Relaxed structures from a DFT study of the solute Mn on the (111) surface of Cu (Fm-3m); unreconstructed, with the A step (close-packed, with a square microfacet), on the vicinal (557) surface with terraces 12.4 Å wide, one Mn per 7.6 Å of step

They can include metastable forms, forms that only their symmetry keeps from distorting, and reference structures, such as a clean host or a free molecule. Many lattices were held, and may come from another functional.

A slab (83 Cu and 1 Mn atoms, net moment 4.4 μB), relaxed in PBEsol with the first 42 atoms held:
84
Lattice="7.5721 0 0 3.786 12.5568 0 0 0 23.7" pbc="T T F"
Cu 3.155 8.561 5.507
Cu 5.679 8.561 5.507
Cu 8.203 8.561 5.507
Cu 4.417 10.718 5.866
Cu 6.941 10.718 5.866
Cu 9.465 10.718 5.866
Cu 1.893 0.317 6.224
Cu 4.417 0.317 6.224
Cu 6.941 0.317 6.224
Cu 3.155 2.473 6.583
Cu 5.679 2.473 6.583
Cu 8.203 2.473 6.583
Cu 1.893 4.63 6.942
Cu 4.417 4.63 6.942
Cu 6.941 4.63 6.942
Cu 3.155 6.786 7.301
Cu 5.679 6.786 7.301
Cu 8.203 6.786 7.301
Cu 4.417 8.942 7.659
Cu 6.941 8.942 7.659
Cu 9.465 8.942 7.659
Cu 5.679 11.098 8.018
Cu 8.203 11.098 8.018
Cu 10.727 11.098 8.018
Cu 0.631 0.698 8.377
Cu 3.155 0.698 8.377
Cu 5.679 0.698 8.377
Cu 1.893 2.854 8.736
Cu 4.417 2.854 8.736
Cu 6.941 2.854 8.736
Cu 3.155 5.01 9.094
Cu 5.679 5.01 9.094
Cu 8.203 5.01 9.094
Cu 4.417 7.166 9.453
Cu 6.941 7.166 9.453
Cu 9.465 7.166 9.453
Cu 3.155 9.322 9.812
Cu 5.679 9.322 9.812
Cu 8.203 9.322 9.812
Cu 4.417 11.479 10.171
Cu 6.941 11.479 10.171
Cu 9.465 11.479 10.171
Cu 1.893 1.078 10.509
Cu 4.417 1.078 10.509
Cu 6.941 1.077 10.507
Cu 3.155 3.239 10.863
Cu 5.68 3.24 10.863
Cu 8.202 3.24 10.863
Cu 1.894 5.405 11.24
Cu 4.416 5.405 11.24
Cu 6.941 5.405 11.24
Cu 3.155 7.548 11.609
Cu 5.68 7.544 11.604
Cu 8.202 7.544 11.604
Cu 6.941 9.703 11.945
Cu 4.414 9.708 11.962
Cu 9.468 9.708 11.962
Cu 5.68 11.865 12.302
Cu 8.202 11.865 12.302
Cu 10.727 11.861 12.311
Cu 0.632 1.472 12.64
Cu 3.155 1.469 12.643
Cu 5.678 1.472 12.64
Cu 6.941 3.646 12.985
Cu 1.893 3.653 12.986
Cu 4.418 3.653 12.986
Cu 3.155 5.807 13.436
Cu 5.686 5.802 13.433
Cu 8.196 5.802 13.433
Cu 4.428 7.934 13.734
Cu 9.454 7.934 13.734
Cu 6.941 7.955 13.734
Cu 5.694 10.096 14.088
Cu 8.188 10.096 14.088
Mn 3.155 10.07 14.229
Cu 6.941 12.234 14.434
Cu 4.431 12.251 14.431
Cu 9.451 12.251 14.431
Cu 1.898 1.81 14.768
Cu 4.412 1.81 14.768
Cu 6.941 1.802 14.767
Cu 3.155 3.913 15.047
Cu 5.68 3.905 15.044
Cu 8.202 3.905 15.044

A slab (83 Cu and 1 Mn atoms, net moment 4.4 μB), relaxed in PBEsol with the first 42 atoms held:
84
Lattice="7.5721 0 0 3.786 12.5568 0 0 0 23.7" pbc="T T F"
Cu 3.155 8.561 5.507
Cu 5.679 8.561 5.507
Cu 8.203 8.561 5.507
Cu 4.417 10.718 5.866
Cu 6.941 10.718 5.866
Cu 9.465 10.718 5.866
Cu 1.893 0.317 6.224
Cu 4.417 0.317 6.224
Cu 6.941 0.317 6.224
Cu 3.155 2.473 6.583
Cu 5.679 2.473 6.583
Cu 8.203 2.473 6.583
Cu 1.893 4.63 6.942
Cu 4.417 4.63 6.942
Cu 6.941 4.63 6.942
Cu 3.155 6.786 7.301
Cu 5.679 6.786 7.301
Cu 8.203 6.786 7.301
Cu 4.417 8.942 7.659
Cu 6.941 8.942 7.659
Cu 9.465 8.942 7.659
Cu 5.679 11.098 8.018
Cu 8.203 11.098 8.018
Cu 10.727 11.098 8.018
Cu 0.631 0.698 8.377
Cu 3.155 0.698 8.377
Cu 5.679 0.698 8.377
Cu 1.893 2.854 8.736
Cu 4.417 2.854 8.736
Cu 6.941 2.854 8.736
Cu 3.155 5.01 9.094
Cu 5.679 5.01 9.094
Cu 8.203 5.01 9.094
Cu 4.417 7.166 9.453
Cu 6.941 7.166 9.453
Cu 9.465 7.166 9.453
Cu 3.155 9.322 9.812
Cu 5.679 9.322 9.812
Cu 8.203 9.322 9.812
Cu 4.417 11.479 10.171
Cu 6.941 11.479 10.171
Cu 9.465 11.479 10.171
Cu 1.893 1.077 10.507
Cu 4.417 1.078 10.507
Cu 6.941 1.077 10.507
Cu 3.154 3.237 10.864
Cu 5.68 3.237 10.864
Cu 8.203 3.24 10.869
Cu 1.891 5.404 11.25
Cu 4.417 5.4 11.234
Cu 6.943 5.404 11.25
Cu 3.156 7.545 11.608
Cu 5.678 7.545 11.608
Cu 8.203 7.551 11.608
Cu 6.939 9.715 11.947
Cu 9.467 9.715 11.947
Cu 4.417 9.708 11.953
Cu 5.679 11.869 12.302
Cu 8.203 11.865 12.3
Cu 10.727 11.869 12.302
Cu 0.631 1.464 12.643
Cu 3.16 1.464 12.639
Cu 5.674 1.464 12.639
Cu 1.896 3.636 12.995
Cu 6.938 3.636 12.995
Cu 4.417 3.653 12.987
Cu 3.172 5.825 13.435
Cu 5.662 5.825 13.435
Mn 8.203 5.815 13.542
Cu 4.417 7.974 13.746
Cu 6.928 7.992 13.738
Cu 9.479 7.992 13.738
Cu 3.16 10.113 14.088
Cu 5.674 10.113 14.088
Cu 8.203 10.104 14.085
Cu 4.417 12.232 14.432
Cu 6.945 12.226 14.428
Cu 9.461 12.226 14.428
Cu 1.907 1.775 14.768
Cu 4.417 1.806 14.767
Cu 6.927 1.775 14.768
Cu 3.144 3.917 15.043
Cu 5.69 3.917 15.043
Cu 8.203 3.825 15.097

A slab (83 Cu and 1 Mn atoms, net moment 4.5 μB), relaxed in PBEsol with the first 42 atoms held:
84
Lattice="7.5721 0 0 3.786 12.5568 0 0 0 23.7" pbc="T T F"
Cu 3.155 8.561 5.507
Cu 5.679 8.561 5.507
Cu 8.203 8.561 5.507
Cu 4.417 10.718 5.866
Cu 6.941 10.718 5.866
Cu 9.465 10.718 5.866
Cu 1.893 0.317 6.224
Cu 4.417 0.317 6.224
Cu 6.941 0.317 6.224
Cu 3.155 2.473 6.583
Cu 5.679 2.473 6.583
Cu 8.203 2.473 6.583
Cu 1.893 4.63 6.942
Cu 4.417 4.63 6.942
Cu 6.941 4.63 6.942
Cu 3.155 6.786 7.301
Cu 5.679 6.786 7.301
Cu 8.203 6.786 7.301
Cu 4.417 8.942 7.659
Cu 6.941 8.942 7.659
Cu 9.465 8.942 7.659
Cu 5.679 11.098 8.018
Cu 8.203 11.098 8.018
Cu 10.727 11.098 8.018
Cu 0.631 0.698 8.377
Cu 3.155 0.698 8.377
Cu 5.679 0.698 8.377
Cu 1.893 2.854 8.736
Cu 4.417 2.854 8.736
Cu 6.941 2.854 8.736
Cu 3.155 5.01 9.094
Cu 5.679 5.01 9.094
Cu 8.203 5.01 9.094
Cu 4.417 7.166 9.453
Cu 6.941 7.166 9.453
Cu 9.465 7.166 9.453
Cu 3.155 9.322 9.812
Cu 5.679 9.322 9.812
Cu 8.203 9.322 9.812
Cu 4.417 11.479 10.171
Cu 6.941 11.479 10.171
Cu 9.465 11.479 10.171
Cu 1.892 1.077 10.51
Cu 4.417 1.078 10.509
Cu 6.942 1.077 10.51
Cu 3.154 3.236 10.86
Cu 5.68 3.236 10.86
Cu 8.203 3.239 10.866
Cu 1.897 5.404 11.236
Cu 4.417 5.407 11.243
Cu 6.937 5.404 11.236
Cu 3.155 7.543 11.612
Cu 5.679 7.543 11.612
Cu 8.203 7.553 11.598
Cu 4.417 9.706 11.953
Cu 6.94 9.708 11.953
Cu 9.466 9.708 11.953
Cu 5.677 11.869 12.303
Cu 8.203 11.869 12.303
Cu 10.729 11.869 12.303
Cu 0.631 1.476 12.648
Cu 3.154 1.471 12.644
Cu 5.68 1.471 12.644
Cu 4.417 3.648 12.966
Cu 1.886 3.658 12.995
Cu 6.948 3.658 12.995
Cu 8.203 5.827 13.405
Cu 3.152 5.807 13.452
Cu 5.682 5.807 13.452
Cu 4.417 7.957 13.736
Cu 6.941 7.959 13.735
Cu 9.465 7.959 13.735
Cu 3.156 10.094 14.084
Cu 5.678 10.094 14.084
Cu 8.203 10.09 14.084
Cu 4.417 12.229 14.43
Cu 6.94 12.218 14.426
Cu 9.466 12.218 14.426
Cu 1.891 1.8 14.775
Cu 4.417 1.772 14.77
Cu 6.943 1.8 14.775
Cu 3.185 3.883 15.039
Cu 5.649 3.883 15.039
Mn 8.203 3.997 15.175

A slab (84 Cu and 1 Mn atoms, net moment 4.6 μB), relaxed in PBEsol with the first 42 atoms held:
85
Lattice="7.5721 0 0 3.786 12.5568 0 0 0 23.7" pbc="T T F"
Cu 3.155 8.561 5.507
Cu 5.679 8.561 5.507
Cu 8.203 8.561 5.507
Cu 4.417 10.718 5.866
Cu 6.941 10.718 5.866
Cu 9.465 10.718 5.866
Cu 1.893 0.317 6.224
Cu 4.417 0.317 6.224
Cu 6.941 0.317 6.224
Cu 3.155 2.473 6.583
Cu 5.679 2.473 6.583
Cu 8.203 2.473 6.583
Cu 1.893 4.63 6.942
Cu 4.417 4.63 6.942
Cu 6.941 4.63 6.942
Cu 3.155 6.786 7.301
Cu 5.679 6.786 7.301
Cu 8.203 6.786 7.301
Cu 4.417 8.942 7.659
Cu 6.941 8.942 7.659
Cu 9.465 8.942 7.659
Cu 5.679 11.098 8.018
Cu 8.203 11.098 8.018
Cu 10.727 11.098 8.018
Cu 0.631 0.698 8.377
Cu 3.155 0.698 8.377
Cu 5.679 0.698 8.377
Cu 1.893 2.854 8.736
Cu 4.417 2.854 8.736
Cu 6.941 2.854 8.736
Cu 3.155 5.01 9.094
Cu 5.679 5.01 9.094
Cu 8.203 5.01 9.094
Cu 4.417 7.166 9.453
Cu 6.941 7.166 9.453
Cu 9.465 7.166 9.453
Cu 3.155 9.322 9.812
Cu 5.679 9.322 9.812
Cu 8.203 9.322 9.812
Cu 4.417 11.479 10.171
Cu 6.941 11.479 10.171
Cu 9.465 11.479 10.171
Cu 1.891 1.076 10.513
Cu 4.419 1.076 10.513
Cu 6.941 1.078 10.512
Cu 3.155 3.233 10.863
Cu 5.677 3.238 10.863
Cu 8.205 3.238 10.863
Cu 1.899 5.4 11.233
Cu 4.411 5.4 11.233
Cu 6.941 5.404 11.237
Cu 3.155 7.545 11.629
Cu 5.677 7.552 11.597
Cu 8.205 7.552 11.597
Cu 4.418 9.7 11.963
Cu 6.941 9.708 11.952
Cu 9.464 9.7 11.963
Cu 5.678 11.864 12.306
Cu 8.204 11.864 12.306
Cu 10.727 11.864 12.303
Cu 0.631 1.47 12.65
Cu 3.155 1.466 12.647
Cu 5.679 1.47 12.65
Cu 1.894 3.642 12.991
Cu 4.416 3.642 12.991
Cu 6.941 3.642 12.979
Cu 3.155 5.808 13.437
Cu 5.639 5.815 13.395
Cu 8.243 5.815 13.395
Cu 4.425 7.959 13.771
Cu 6.941 7.967 13.751
Cu 9.457 7.959 13.771
Cu 3.155 10.099 14.091
Cu 5.681 10.101 14.095
Cu 8.201 10.101 14.095
Cu 4.418 12.235 14.43
Cu 6.941 12.235 14.431
Cu 9.464 12.235 14.43
Cu 1.891 1.81 14.771
Cu 4.42 1.81 14.771
Cu 6.941 1.813 14.769
Cu 3.155 3.914 15.056
Cu 5.683 3.943 15.076
Cu 8.2 3.943 15.076
Mn 6.941 6.135 15.464

A slab (84 Cu and 1 Mn atoms, net moment 4.7 μB), relaxed in PBEsol with the first 42 atoms held:
85
Lattice="7.5721 0 0 3.786 12.5568 0 0 0 23.7" pbc="T T F"
Cu 3.155 8.561 5.507
Cu 5.679 8.561 5.507
Cu 8.203 8.561 5.507
Cu 4.417 10.718 5.866
Cu 6.941 10.718 5.866
Cu 9.465 10.718 5.866
Cu 1.893 0.317 6.224
Cu 4.417 0.317 6.224
Cu 6.941 0.317 6.224
Cu 3.155 2.473 6.583
Cu 5.679 2.473 6.583
Cu 8.203 2.473 6.583
Cu 1.893 4.63 6.942
Cu 4.417 4.63 6.942
Cu 6.941 4.63 6.942
Cu 3.155 6.786 7.301
Cu 5.679 6.786 7.301
Cu 8.203 6.786 7.301
Cu 4.417 8.942 7.659
Cu 6.941 8.942 7.659
Cu 9.465 8.942 7.659
Cu 5.679 11.098 8.018
Cu 8.203 11.098 8.018
Cu 10.727 11.098 8.018
Cu 0.631 0.698 8.377
Cu 3.155 0.698 8.377
Cu 5.679 0.698 8.377
Cu 1.893 2.854 8.736
Cu 4.417 2.854 8.736
Cu 6.941 2.854 8.736
Cu 3.155 5.01 9.094
Cu 5.679 5.01 9.094
Cu 8.203 5.01 9.094
Cu 4.417 7.166 9.453
Cu 6.941 7.166 9.453
Cu 9.465 7.166 9.453
Cu 3.155 9.322 9.812
Cu 5.679 9.322 9.812
Cu 8.203 9.322 9.812
Cu 4.417 11.479 10.171
Cu 6.941 11.479 10.171
Cu 9.465 11.479 10.171
Cu 1.894 1.08 10.506
Cu 4.417 1.07 10.52
Cu 6.94 1.08 10.506
Cu 3.156 3.234 10.868
Cu 5.678 3.234 10.868
Cu 8.203 3.243 10.864
Cu 1.896 5.404 11.241
Cu 4.417 5.404 11.242
Cu 6.938 5.404 11.241
Cu 3.16 7.549 11.623
Cu 5.674 7.549 11.623
Cu 8.203 7.54 11.611
Cu 4.417 9.71 11.935
Cu 6.948 9.704 11.941
Cu 9.459 9.704 11.941
Cu 5.681 11.87 12.289
Cu 8.203 11.857 12.334
Cu 10.725 11.87 12.289
Cu 0.631 1.474 12.637
Cu 3.153 1.455 12.658
Cu 5.681 1.455 12.658
Cu 1.894 3.65 12.988
Cu 4.417 3.646 12.988
Cu 6.94 3.65 12.988
Cu 3.16 5.813 13.437
Cu 5.674 5.813 13.437
Cu 8.203 5.807 13.431
Cu 6.944 7.949 13.743
Cu 9.462 7.949 13.743
Cu 4.417 7.973 13.79
Cu 3.119 10.084 14.055
Cu 5.715 10.084 14.055
Cu 8.203 10.083 14.104
Cu 4.417 12.265 14.418
Cu 6.929 12.215 14.477
Cu 9.477 12.215 14.477
Cu 1.893 1.805 14.78
Cu 4.417 1.79 14.776
Cu 6.941 1.805 14.78
Cu 3.157 3.905 15.044
Cu 5.677 3.905 15.044
Cu 8.203 3.911 15.044
Mn 4.417 10.462 16.058

A slab (84 Cu and 1 Mn atoms, net moment 4.8 μB), relaxed in PBEsol with the first 42 atoms held:
85
Lattice="7.5721 0 0 3.786 12.5568 0 0 0 23.7" pbc="T T F"
Cu 3.155 8.561 5.507
Cu 5.679 8.561 5.507
Cu 8.203 8.561 5.507
Cu 4.417 10.718 5.866
Cu 6.941 10.718 5.866
Cu 9.465 10.718 5.866
Cu 1.893 0.317 6.224
Cu 4.417 0.317 6.224
Cu 6.941 0.317 6.224
Cu 3.155 2.473 6.583
Cu 5.679 2.473 6.583
Cu 8.203 2.473 6.583
Cu 1.893 4.63 6.942
Cu 4.417 4.63 6.942
Cu 6.941 4.63 6.942
Cu 3.155 6.786 7.301
Cu 5.679 6.786 7.301
Cu 8.203 6.786 7.301
Cu 4.417 8.942 7.659
Cu 6.941 8.942 7.659
Cu 9.465 8.942 7.659
Cu 5.679 11.098 8.018
Cu 8.203 11.098 8.018
Cu 10.727 11.098 8.018
Cu 0.631 0.698 8.377
Cu 3.155 0.698 8.377
Cu 5.679 0.698 8.377
Cu 1.893 2.854 8.736
Cu 4.417 2.854 8.736
Cu 6.941 2.854 8.736
Cu 3.155 5.01 9.094
Cu 5.679 5.01 9.094
Cu 8.203 5.01 9.094
Cu 4.417 7.166 9.453
Cu 6.941 7.166 9.453
Cu 9.465 7.166 9.453
Cu 3.155 9.322 9.812
Cu 5.679 9.322 9.812
Cu 8.203 9.322 9.812
Cu 4.417 11.479 10.171
Cu 6.941 11.479 10.171
Cu 9.465 11.479 10.171
Cu 1.893 1.074 10.513
Cu 4.417 1.077 10.511
Cu 6.941 1.077 10.511
Cu 3.154 3.238 10.865
Cu 5.679 3.235 10.867
Cu 8.204 3.238 10.865
Cu 1.893 5.409 11.246
Cu 4.418 5.404 11.242
Cu 6.94 5.404 11.242
Cu 3.161 7.547 11.607
Cu 5.679 7.545 11.635
Cu 8.197 7.547 11.607
Cu 4.42 9.701 11.95
Cu 6.939 9.701 11.95
Cu 9.465 9.711 11.92
Cu 5.679 11.856 12.314
Cu 8.206 11.867 12.303
Cu 10.724 11.867 12.303
Cu 0.631 1.464 12.647
Cu 3.155 1.464 12.647
Cu 5.679 1.457 12.654
Cu 1.893 3.648 12.985
Cu 4.418 3.647 12.985
Cu 6.94 3.647 12.985
Cu 3.16 5.804 13.439
Cu 5.679 5.815 13.44
Cu 8.198 5.804 13.439
Cu 9.465 7.929 13.712
Cu 4.405 7.961 13.783
Cu 6.953 7.961 13.783
Cu 3.189 10.116 14.068
Cu 5.679 10.095 14.104
Cu 8.17 10.116 14.068
Cu 4.419 12.236 14.442
Cu 6.939 12.236 14.442
Cu 9.465 12.202 14.477
Cu 1.893 1.799 14.77
Cu 4.421 1.793 14.772
Cu 6.937 1.793 14.772
Cu 3.156 3.899 15.044
Cu 5.679 3.904 15.041
Cu 8.202 3.899 15.044
Mn 9.465 9.102 15.841
